Relaxed crystal structures

Hf3In6Sn3B4 (P-3m1), relaxed in r2SCAN:
{"group": "P-3m1", "cell": {"a": 3.211, "c": 34.939}, "sites": [["Hf", "1a", 0, 0, 0], ["Hf", "2c", 0, 0, 0.0971], ["B", "2d", "1/3", "2/3", 0.0492], ["B", "2d", "1/3", "2/3", 0.9503], ["Sn", "2d", "1/3", "2/3", 0.1672], ["In", "2d", "1/3", "2/3", 0.253], ["In", "2d", "1/3", "2/3", 0.6653], ["In", "2d", "1/3", "2/3", 0.4177], ["Sn", "1b", 0, 0, 0.5]]}

Mg2Hf5Sn3B6 (R3m), relaxed in r2SCAN:
{"group": "R3m", "cell": {"a": 3.197, "c": 84.768}, "sites": [["Hf", "3a", 0, 0, 0], ["Hf", "3a", 0, 0, 0.04], ["Hf", "3a", 0, 0, 0.0801], ["Hf", "3a", 0, 0, 0.1374], ["Hf", "3a", 0, 0, 0.1766], ["B", "3a", 0, 0, 0.353], ["B", "3a", 0, 0, 0.3938], ["B", "3a", 0, 0, 0.4904], ["B", "3a", 0, 0, 0.6862], ["B", "3a", 0, 0, 0.7272], ["B", "3a", 0, 0, 0.8235], ["Sn", "3a", 0, 0, 0.4421], ["Sn", "3a", 0, 0, 0.8724], ["Mg", "3a", 0, 0, 0.9069], ["Mg", "3a", 0, 0, 0.2697], ["Sn", "3a", 0, 0, 0.3042]]}

Hf5Cd2Sn3B6 (R3m), relaxed in r2SCAN:
{"group": "R3m", "cell": {"a": 3.194, "c": 84.21}, "sites": [["Hf", "3a", 0, 0, 0], ["Hf", "3a", 0, 0, 0.0404], ["Hf", "3a", 0, 0, 0.0807], ["Hf", "3a", 0, 0, 0.1384], ["Hf", "3a", 0, 0, 0.1779], ["B", "3a", 0, 0, 0.353], ["B", "3a", 0, 0, 0.3942], ["B", "3a", 0, 0, 0.4916], ["B", "3a", 0, 0, 0.6865], ["B", "3a", 0, 0, 0.7277], ["B", "3a", 0, 0, 0.8247], ["Sn", "3a", 0, 0, 0.4429], ["Sn", "3a", 0, 0, 0.8737], ["Cd", "3a", 0, 0, 0.9081], ["Cd", "3a", 0, 0, 0.6032], ["Sn", "3a", 0, 0, 0.6375]]}

Hf5Cd2Sn3B6 (P3m1), relaxed in r2SCAN:
{"group": "P3m1", "cell": {"a": 3.19, "c": 28.608}, "sites": [["Hf", "1a", 0, 0, 0], ["Hf", "1a", 0, 0, 0.1188], ["Hf", "1a", 0, 0, 0.238], ["Hf", "1a", 0, 0, 0.4074], ["Hf", "1a", 0, 0, 0.5238], ["B", "1b", "1/3", "2/3", 0.0585], ["B", "1c", "2/3", "1/3", 0.0581], ["B", "1b", "1/3", "2/3", 0.1795], ["B", "1c", "2/3", "1/3", 0.1796], ["B", "1b", "1/3", "2/3", 0.4655], ["B", "1c", "2/3", "1/3", 0.4657], ["Sn", "1b", "1/3", "2/3", 0.3226], ["Sn", "1b", "1/3", "2/3", 0.6101], ["Cd", "1b", "1/3", "2/3", 0.7127], ["Cd", "1b", "1/3", "2/3", 0.811], ["Sn", "1b", "1/3", "2/3", 0.9136]]}
